Relaxed structures from a DFT study of the etch step (*Si)2(*SiF)SiF + HF(g) → (*Si)2SiF2 + *SiHF (HF breaking the Si-Si dimer bond; biaxially strained by -2%) on Si(100)-(2×1), with one F on each dimer atom

They can include metastable forms, forms that only their symmetry keeps from distorting, and reference structures, such as a clean host or a free molecule. Many lattices were held, and may come from another functional. Learned potentials proposed many of the starting structures, and made any amorphous part.

A slab (9 F, 17 H and 56 Si atoms), relaxed in r2SCAN+rVV10 with the first 32 atoms held:
82
Lattice="10.6541 0 0 0 10.6541 0 0 0 25" pbc="T T F"
H 0.789 0.789 6.004
H 6.115 0.788 6
H 1.874 1.874 6.004
H 7.203 1.876 6
H 3.453 3.453 6.004
H 8.778 3.451 6
H 4.538 4.538 6.004
H 9.866 4.539 6
H 0.788 6.115 6
H 6.117 6.117 6.004
H 1.876 7.203 6
H 7.201 7.201 6.004
H 3.451 8.778 6
H 8.78 8.78 6.004
H 4.539 9.866 6
H 9.865 9.865 6.004
Si 0 0 6.927
Si 5.327 0 6.927
Si 2.663 2.663 6.927
Si 7.99 2.663 6.927
Si 0 5.327 6.927
Si 5.327 5.327 6.927
Si 2.663 7.99 6.927
Si 7.99 7.99 6.927
Si 3.995 1.332 8.286
Si 9.322 1.332 8.286
Si 1.332 3.995 8.286
Si 6.659 3.995 8.286
Si 3.995 6.659 8.286
Si 9.322 6.659 8.286
Si 1.332 9.322 8.286
Si 6.659 9.322 8.286
Si 7.974 0.016 9.664
Si 5.347 2.642 9.662
Si 10.637 2.68 9.665
Si 2.645 5.347 9.663
Si 8.011 5.308 9.66
Si 0.019 7.972 9.665
Si 5.305 8.01 9.664
Si 2.681 10.636 9.664
Si 1.329 1.327 10.982
Si 3.997 3.995 10.972
Si 6.661 6.66 10.97
Si 9.327 9.325 10.981
Si 6.656 1.326 11.098
Si 9.324 3.996 11.098
Si 1.339 6.665 11.102
Si 3.986 9.318 11.104
Si 2.665 2.665 12.322
Si 5.332 5.326 12.316
Si 7.986 7.994 12.323
Si 0.011 10.641 12.341
Si 7.992 2.658 12.496
Si 0.003 5.334 12.497
Si 2.659 7.994 12.525
Si 5.32 10.648 12.505
Si 9.367 1.283 13.793
Si 3.938 1.371 13.799
Si 1.374 3.949 13.795
Si 6.613 4.034 13.788
Si 4.057 6.612 13.796
Si 9.277 6.71 13.79
Si 6.695 9.269 13.803
Si 1.28 9.361 13.844
Si 0.47 2.189 15.028
Si 4.855 3.127 15.025
Si 3.159 4.836 15
Si 7.527 5.789 15.017
Si 5.825 7.488 15.04
Si 8.453 10.183 15.028
Si 2.177 0.489 15.053
Si 10.145 8.471 15.052
F 2.602 7.909 16.127
F 0.052 2.624 16.515
F 5.268 2.721 16.519
F 2.751 5.297 16.51
F 7.954 5.368 16.505
F 8.031 10.612 16.514
F 2.596 0.148 16.56
H 2.566 7.134 16.647
F 5.459 7.858 16.556
F 10.465 8.04 16.564

A slab (9 F, 17 H and 56 Si atoms), relaxed in r2SCAN+rVV10 with the first 32 atoms held:
82
Lattice="10.6541 0 0 0 10.6541 0 0 0 25" pbc="T T F"
H 0.789 0.789 6.004
H 6.115 0.788 6
H 1.874 1.874 6.004
H 7.203 1.876 6
H 3.453 3.453 6.004
H 8.778 3.451 6
H 4.538 4.538 6.004
H 9.866 4.539 6
H 0.788 6.115 6
H 6.117 6.117 6.004
H 1.876 7.203 6
H 7.201 7.201 6.004
H 3.451 8.778 6
H 8.78 8.78 6.004
H 4.539 9.866 6
H 9.865 9.865 6.004
Si 0 0 6.927
Si 5.327 0 6.927
Si 2.663 2.663 6.927
Si 7.99 2.663 6.927
Si 0 5.327 6.927
Si 5.327 5.327 6.927
Si 2.663 7.99 6.927
Si 7.99 7.99 6.927
Si 3.995 1.332 8.286
Si 9.322 1.332 8.286
Si 1.332 3.995 8.286
Si 6.659 3.995 8.286
Si 3.995 6.659 8.286
Si 9.322 6.659 8.286
Si 1.332 9.322 8.286
Si 6.659 9.322 8.286
Si 7.971 0.021 9.662
Si 5.345 2.647 9.664
Si 10.633 2.683 9.662
Si 2.648 5.345 9.664
Si 8.005 5.309 9.663
Si 0.023 7.971 9.662
Si 5.308 8.008 9.663
Si 2.684 10.631 9.661
Si 1.331 1.328 10.968
Si 4 3.999 10.983
Si 6.653 6.655 10.98
Si 9.325 9.323 10.968
Si 6.657 1.333 11.101
Si 9.315 3.995 11.097
Si 1.339 6.66 11.101
Si 3.994 9.318 11.101
Si -0.001 0 12.32
Si 2.665 2.656 12.315
Si 5.322 5.334 12.347
Si 7.994 7.991 12.312
Si 7.982 2.668 12.511
Si 10.651 5.328 12.491
Si 2.673 7.985 12.518
Si 5.329 10.649 12.502
Si 9.366 1.283 13.793
Si 3.942 1.367 13.795
Si 1.373 3.943 13.774
Si 6.61 4.048 13.82
Si 4.048 6.616 13.841
Si 9.274 6.706 13.784
Si 6.71 9.266 13.789
Si 1.282 9.369 13.796
Si 2.173 0.481 15.03
Si 0.474 2.19 15.019
Si 4.82 3.143 15.014
Si 3.113 4.841 15.034
Si 10.173 8.465 15.024
Si 8.469 10.17 15.022
Si 7.533 5.808 15.05
Si 5.829 7.518 15.061
F 2.588 0.072 16.524
F 0.057 2.612 16.509
F 5.22 2.722 16.533
F 2.607 5.198 16.511
F 8.066 5.368 16.496
F 5.432 8.024 16.526
F 10.591 8.05 16.515
F 8.047 10.589 16.512
F 5.363 5.301 17.174
H 5.469 4.429 17.481

A slab (9 F, 17 H and 56 Si atoms), relaxed in r2SCAN+rVV10 with the first 32 atoms held:
82
Lattice="10.6541 0 0 0 10.6541 0 0 0 25" pbc="T T F"
H 0.789 0.789 6.004
H 6.115 0.788 6
H 1.874 1.874 6.004
H 7.203 1.876 6
H 3.453 3.453 6.004
H 8.778 3.451 6
H 4.538 4.538 6.004
H 9.866 4.539 6
H 0.788 6.115 6
H 6.116 6.116 6.004
H 1.876 7.203 6
H 7.201 7.201 6.004
H 3.451 8.778 6
H 8.78 8.78 6.004
H 4.539 9.866 6
H 9.865 9.865 6.004
Si 0 0 6.927
Si 5.327 0 6.927
Si 2.663 2.663 6.927
Si 7.99 2.663 6.927
Si 0 5.327 6.927
Si 5.327 5.327 6.927
Si 2.663 7.99 6.927
Si 7.99 7.99 6.927
Si 3.995 1.332 8.286
Si 9.322 1.332 8.286
Si 1.332 3.995 8.286
Si 6.659 3.995 8.286
Si 3.995 6.659 8.286
Si 9.322 6.659 8.286
Si 1.332 9.322 8.286
Si 6.659 9.322 8.286
Si 7.974 0.017 9.669
Si 5.352 2.638 9.662
Si 10.649 2.675 9.664
Si 7.996 5.315 9.661
Si 2.639 5.352 9.661
Si 0.015 7.975 9.667
Si 5.317 7.996 9.664
Si 2.676 10.649 9.661
Si 1.347 1.344 11.008
Si 3.995 3.996 10.959
Si 6.647 6.642 11.008
Si 9.322 9.322 10.991
Si 6.661 1.33 11.11
Si 9.316 3.992 11.067
Si 1.329 6.661 11.103
Si 3.999 9.328 11.066
Si 0.006 0.005 12.342
Si 7.987 7.983 12.343
Si 2.697 2.693 12.352
Si 5.297 5.294 12.353
Si 8.008 2.674 12.495
Si 10.625 5.319 12.478
Si 2.671 8.02 12.477
Si 5.317 10.636 12.493
Si 9.361 1.281 13.812
Si 3.95 1.364 13.802
Si 1.334 3.934 13.778
Si 6.625 4.041 13.803
Si 4.055 6.658 13.778
Si 9.282 6.7 13.813
Si 6.708 9.283 13.813
Si 1.289 9.363 13.81
Si 2.184 0.472 15.044
Si 0.469 2.172 15.049
Si 7.517 5.807 15.045
Si 5.817 7.521 15.049
Si 10.172 8.473 15.035
Si 8.487 10.157 15.039
Si 2.572 5.418 15.064
Si 5.444 2.544 15.154
F 6.543 1.446 15.602
F 1.538 6.449 15.714
F 3.278 4.716 16.307
H 4.898 3.09 16.408
F 2.619 0.073 16.535
F 0.072 2.616 16.537
F 7.913 5.374 16.538
F 5.372 7.918 16.537
F 10.461 8.19 16.583
F 8.221 10.425 16.595
